Relaxed structures: Cmcm CaAg(010) on P63/mmc Zr2N2S(0001)

4 cells of CaAg(010) on 7 of Zr2N2S(0001), with [201] along [5-4-10]; the film is strained by +4.0% and +1.8% in the plane and −2.4% along its normal. The learned potential PET-MAD placed the film on the substrate, for up to three pairs of terminations. DFT then relaxed up to 6 Å on each side of the interface, with the rest of the substrate held and the rest of the film rigid, and the same atoms of each slab alone.

The interface (24 Ag, 24 Ca, 56 N, 28 S and 56 Zr atoms), relaxed in r2SCAN+rVV10:
188
Lattice="-1.8059 9.3835 0 -7.2234 -6.2557 0 0 0 53.76" pbc="T T F"
N -7.221 -2.076 6.761
N -3.609 -2.076 6.761
N -5.415 1.052 6.761
N -1.803 1.052 6.761
N -7.221 4.18 6.761
N -3.609 4.18 6.761
N -1.803 7.308 6.761
Zr -7.221 -4.163 7.299
Zr -5.415 -1.035 7.299
Zr -1.804 -1.035 7.299
Zr -7.221 2.093 7.299
Zr -3.609 2.093 7.299
Zr -5.415 5.22 7.299
Zr -1.804 5.22 7.299
S -5.417 -3.126 9.173
S -7.223 0.002 9.173
S -3.611 0.002 9.173
S 0 0.002 9.173
S -5.417 3.13 9.173
S -1.806 3.13 9.173
S -3.611 6.258 9.173
Zr -7.226 -4.17 11.069
Zr -5.42 -1.042 11.069
Zr -1.809 -1.042 11.069
Zr -7.226 2.085 11.069
Zr -3.615 2.085 11.069
Zr -5.42 5.213 11.069
Zr -1.809 5.213 11.069
N -7.223 -2.085 11.504
N -3.612 -2.085 11.504
N -5.418 1.043 11.504
N -1.806 1.043 11.504
N -7.223 4.171 11.504
N -3.612 4.171 11.504
N -1.806 7.298 11.504
N -7.223 -4.17 13.245
N -5.418 -1.043 13.245
N -1.806 -1.043 13.245
N -7.223 2.085 13.245
N -3.612 2.085 13.245
N -5.418 5.213 13.245
N -1.806 5.213 13.245
Zr -7.223 -2.085 13.69
Zr -3.612 -2.085 13.69
Zr -5.418 1.043 13.69
Zr -1.806 1.043 13.69
Zr -7.223 4.171 13.69
Zr -3.612 4.171 13.69
Zr -1.806 7.298 13.69
S -5.418 -3.128 15.585
S -7.223 0 15.585
S -3.612 0 15.585
S 0 0 15.585
S -5.418 3.128 15.585
S -1.806 3.128 15.585
S -3.612 6.256 15.585
Zr -7.223 -2.085 17.48
Zr -3.612 -2.085 17.48
Zr -5.418 1.043 17.48
Zr -1.806 1.043 17.48
Zr -7.223 4.171 17.48
Zr -3.612 4.171 17.48
Zr -1.806 7.298 17.48
N -7.223 -4.17 17.925
N -5.418 -1.043 17.925
N -1.806 -1.043 17.925
N -7.223 2.085 17.925
N -3.612 2.085 17.925
N -5.418 5.213 17.925
N -1.806 5.213 17.925
N -7.223 -2.085 19.666
N -3.612 -2.085 19.666
N -5.418 1.043 19.666
N -1.806 1.043 19.666
N -7.223 4.171 19.666
N -3.612 4.171 19.666
N -1.806 7.298 19.666
Zr -7.223 -4.17 20.111
Zr -5.418 -1.043 20.111
Zr -1.806 -1.043 20.111
Zr -7.223 2.085 20.111
Zr -3.612 2.085 20.111
Zr -5.418 5.213 20.111
Zr -1.806 5.213 20.111
S -5.418 -3.128 22.006
S -7.223 0 22.006
S -3.612 0 22.006
S 0 0 22.006
S -5.418 3.128 22.006
S -1.806 3.128 22.006
S -3.612 6.256 22.006
Zr -7.223 -4.17 23.901
Zr -5.418 -1.043 23.901
Zr -1.806 -1.043 23.901
Zr -7.223 2.085 23.901
Zr -3.612 2.085 23.901
Zr -5.418 5.213 23.901
Zr -1.806 5.213 23.901
N -7.223 -2.085 24.346
N -3.612 -2.085 24.346
N -5.418 1.043 24.346
N -1.806 1.043 24.346
N -7.223 4.171 24.346
N -3.612 4.171 24.346
N -1.806 7.298 24.346
N -7.221 -4.177 26.101
N -5.421 -1.049 26.109
N -1.803 -1.043 26.098
N -7.226 2.078 26.106
N -3.615 2.083 26.102
N -5.424 5.209 26.103
N -1.8 5.208 26.099
Zr -7.223 -2.085 26.503
Zr -3.606 -2.08 26.488
Zr -5.416 1.047 26.495
Zr -1.802 1.049 26.496
Zr -7.225 4.173 26.506
Zr -3.608 4.177 26.487
Zr -1.805 7.302 26.497
S -3.606 0.008 28.437
S -3.588 6.259 28.409
S -7.208 -6.242 28.506
S -5.442 -3.134 28.509
S -7.225 -0.003 28.514
S -5.451 3.138 28.464
S -1.768 3.125 28.455
Zr -3.587 4.108 30.141
Zr -3.571 -2.106 30.167
Zr -1.82 0.998 30.265
Zr -5.397 1.075 30.271
Zr -1.803 7.311 30.297
Zr -7.226 -2.017 30.394
Zr -7.192 4.252 30.413
N -3.585 2.057 30.835
N -1.836 -1.12 30.884
N -5.338 -1.003 30.912
N -7.213 2.139 30.937
N -5.279 5.243 30.892
N -1.919 5.223 30.922
N -7.292 -4.123 30.95
Ca -3.575 5.654 32.924
Ca -4.663 -0.85 33.173
Ca -0.728 2.338 33.223
Ca -7.255 2.217 33.263
Ag -4.032 2.288 33.624
Ag -1.41 -0.732 33.724
Ag -4.896 -4.045 33.789
Ag -7.695 -0.865 33.832
Ag -3.16 -2.385 35.39
Ag -2.343 3.902 35.354
Ag -6.75 -5.534 35.489
Ag -5.849 0.748 35.474
Ca -2.724 0.776 36.134
Ca -5.361 3.868 36.131
Ca -6.31 -2.381 36.189
Ca -1.874 7.014 36.171
Ca -6.775 -5.498 38.578
Ca -3.164 -2.37 38.578
Ca -5.872 0.758 38.578
Ca -2.261 3.886 38.578
Ag -6.325 -2.368 39.341
Ag -2.713 0.76 39.341
Ag -5.422 3.888 39.341
Ag -1.81 7.016 39.341
Ag -4.517 -0.806 40.919
Ag -7.226 2.322 40.919
Ag -0.906 2.322 40.919
Ag -3.614 5.45 40.919
Ca -4.969 -3.935 41.682
Ca -7.678 -0.807 41.682
Ca -1.357 -0.807 41.682
Ca -4.066 2.321 41.682
Ca -4.519 -0.807 44.056
Ca -7.228 2.321 44.056
Ca -0.907 2.321 44.056
Ca -3.616 5.449 44.056
Ag -4.967 -3.93 44.802
Ag -7.676 -0.802 44.802
Ag -1.355 -0.802 44.802
Ag -4.064 2.325 44.802
Ag -6.771 -5.495 46.361
Ag -3.159 -2.367 46.361
Ag -5.868 0.761 46.361
Ag -2.256 3.889 46.361
Ca -6.321 -2.371 47.097
Ca -2.709 0.757 47.097
Ca -5.418 3.885 47.097
Ca -1.806 7.013 47.097

The strained slab of Cmcm CaAg(010) alone (24 Ag and 24 Ca atoms), relaxed in r2SCAN+rVV10:
48
Lattice="-1.8059 9.3835 0 -7.2234 -6.2557 0 0 0 28" pbc="T T F"
Ca -4.509 -0.792 7.002
Ca -7.218 2.336 7.002
Ca -0.898 2.336 7.002
Ca -3.606 5.464 7.002
Ag -4.961 -3.919 7.734
Ag -7.669 -0.791 7.734
Ag -1.349 -0.791 7.734
Ag -4.058 2.337 7.734
Ag -6.766 -5.483 9.295
Ag -3.155 -2.355 9.295
Ag -5.863 0.773 9.295
Ag -2.252 3.901 9.295
Ca -6.315 -2.355 10.074
Ca -2.703 0.772 10.074
Ca -5.412 3.9 10.074
Ca -1.8 7.028 10.074
Ca -6.764 -5.484 12.448
Ca -3.152 -2.356 12.448
Ca -5.861 0.772 12.448
Ca -2.249 3.9 12.448
Ag -6.314 -2.354 13.211
Ag -2.702 0.774 13.211
Ag -5.411 3.902 13.211
Ag -1.799 7.03 13.211
Ag -4.506 -0.792 14.79
Ag -7.215 2.336 14.79
Ag -0.894 2.336 14.79
Ag -3.603 5.464 14.79
Ca -4.958 -3.921 15.552
Ca -7.666 -0.793 15.552
Ca -1.346 -0.793 15.552
Ca -4.055 2.335 15.552
Ca -4.508 -0.793 17.926
Ca -7.216 2.335 17.926
Ca -0.896 2.335 17.926
Ca -3.605 5.463 17.926
Ag -4.956 -3.917 18.672
Ag -7.664 -0.789 18.672
Ag -1.344 -0.789 18.672
Ag -4.053 2.339 18.672
Ag -6.76 -5.481 20.232
Ag -3.148 -2.353 20.232
Ag -5.857 0.774 20.232
Ag -2.245 3.902 20.232
Ca -6.309 -2.357 20.967
Ca -2.698 0.771 20.967
Ca -5.406 3.898 20.967
Ca -1.795 7.026 20.967
